Relaxed structures: Al0.9375Ga0.0625Sb/AlAs0.125Sb0.875 on AlAs0.125Sb0.875(001)

Each layer is strained to the substrate's lattice, and an alloy is one quasirandom cell.

Bulk Al0.9375Ga0.0625Sb, strained in its (001) plane (Al0.9375Ga0.0625Sb), relaxed in r2SCAN+rVV10:
{"group": "P-4m2", "cell": {"a": 8.63, "c": 12.442}, "sites": [["Al", "1a", 0, 0, 0], ["Al", "1b", 0.5, 0.5, 0], ["Al", "1d", 0, 0, 0.5], ["Al", "2g", 0, 0.5, 0.4998], ["Al", "2g", 0, 0.5, 0], ["Al", "8l", 0.2502, 0.2503, 0.2503], ["Ga", "1c", 0.5, 0.5, 0.5], ["Sb", "4j", 0, 0.25, 0.375], ["Sb", "4j", 0, 0.2502, 0.8747], ["Sb", "4k", 0.25, 0.5, 0.125], ["Sb", "4k", 0.2508, 0.5, 0.6243]]}

A superlattice of the two layers (47 Al, 4 As, 1 Ga and 44 Sb atoms), relaxed in r2SCAN:
96
Lattice="8.6295 0 0 0 8.6295 0 0 0 36.9656" pbc="T T T"
Al 4.309 0.109 0.721
Al 4.283 4.199 0.679
Al 0.002 0.008 0.824
Al 0.03 4.305 0.775
Sb 2.184 0.023 2.333
Sb 6.442 0.023 2.321
Sb 2.184 4.288 2.323
Sb 6.446 4.291 2.264
Al 6.442 6.458 3.835
Al 2.16 2.157 3.911
Al 6.469 2.171 3.882
Al 2.186 6.469 3.857
Sb 8.62 2.161 5.448
Sb 4.319 6.467 5.441
Sb 8.623 6.467 5.385
Sb 4.323 2.161 5.457
Al 4.317 4.32 7.008
Al 8.626 4.331 6.986
Al 4.32 8.623 7.003
Al 8.624 8.612 6.981
Sb 2.152 4.318 8.551
Sb 6.477 4.325 8.559
Sb 2.152 8.626 8.551
Sb 6.477 8.619 8.559
Al 2.155 2.16 10.112
Al 6.475 2.158 10.11
Al 2.157 6.469 10.114
Ga 6.474 6.471 10.112
Sb 4.319 2.163 11.674
Sb 8.626 2.163 11.673
Sb 4.326 6.467 11.664
Sb 8.619 6.467 11.664
Al 4.333 4.32 13.244
Al 8.612 4.318 13.238
Al 4.32 8.624 13.221
Al 8.625 8.627 13.215
Sb 2.154 4.325 14.775
Sb 6.477 4.321 14.841
Sb 2.153 8.621 14.767
Sb 6.478 8.624 14.782
Al 2.157 2.156 16.312
Al 2.143 6.475 16.342
Al 6.476 2.127 16.367
Al 6.487 6.504 16.39
Sb 0.027 2.13 17.901
Sb 4.291 2.13 17.891
Sb 4.292 6.503 17.903
Sb 0.024 6.5 17.961
Al 0.009 4.285 19.447
Al 4.308 4.313 19.398
Al 0.118 0.032 19.545
Al 4.205 0.006 19.502
As 2.184 0.032 20.986
Sb 6.454 0.027 20.962
Sb 2.181 4.296 20.978
Sb 6.449 4.285 20.967
Al 2.17 6.58 22.384
Al 2.259 2.065 22.48
Al 6.467 6.476 22.464
Al 6.358 2.149 22.562
Sb 0.013 2.142 23.965
As 4.291 2.138 23.976
Sb 0.023 6.488 23.966
Sb 4.297 6.485 23.979
Al 4.313 0.103 25.439
Al 4.299 4.206 25.419
Al -0.001 0.004 25.527
Al 0.013 4.311 25.504
Sb 2.178 0.015 27.033
Sb 6.449 0.016 27.033
Sb 2.178 4.298 27.031
Sb 6.451 4.298 27.034
Al 6.473 2.141 28.617
Al 2.159 2.157 28.594
Al 2.173 6.471 28.572
Al 6.456 6.488 28.594
Sb 0.017 2.137 30.156
Sb 4.3 2.136 30.156
Sb 0.017 6.494 30.156
Sb 4.299 6.495 30.155
Al 4.212 0.001 31.75
Al 0.005 4.301 31.685
Al 4.311 4.316 31.662
Al 0.109 0.017 31.77
As 2.178 0.025 33.213
Sb 6.46 0.018 33.209
Sb 2.173 4.301 33.224
Sb 6.456 4.291 33.223
Al 2.165 6.586 34.625
Al 2.254 2.057 34.711
Al 6.47 6.477 34.723
Al 6.36 2.144 34.807
Sb 0.018 2.134 36.209
As 4.283 2.131 36.206
Sb 0.03 6.495 36.222
Sb 4.289 6.49 36.225
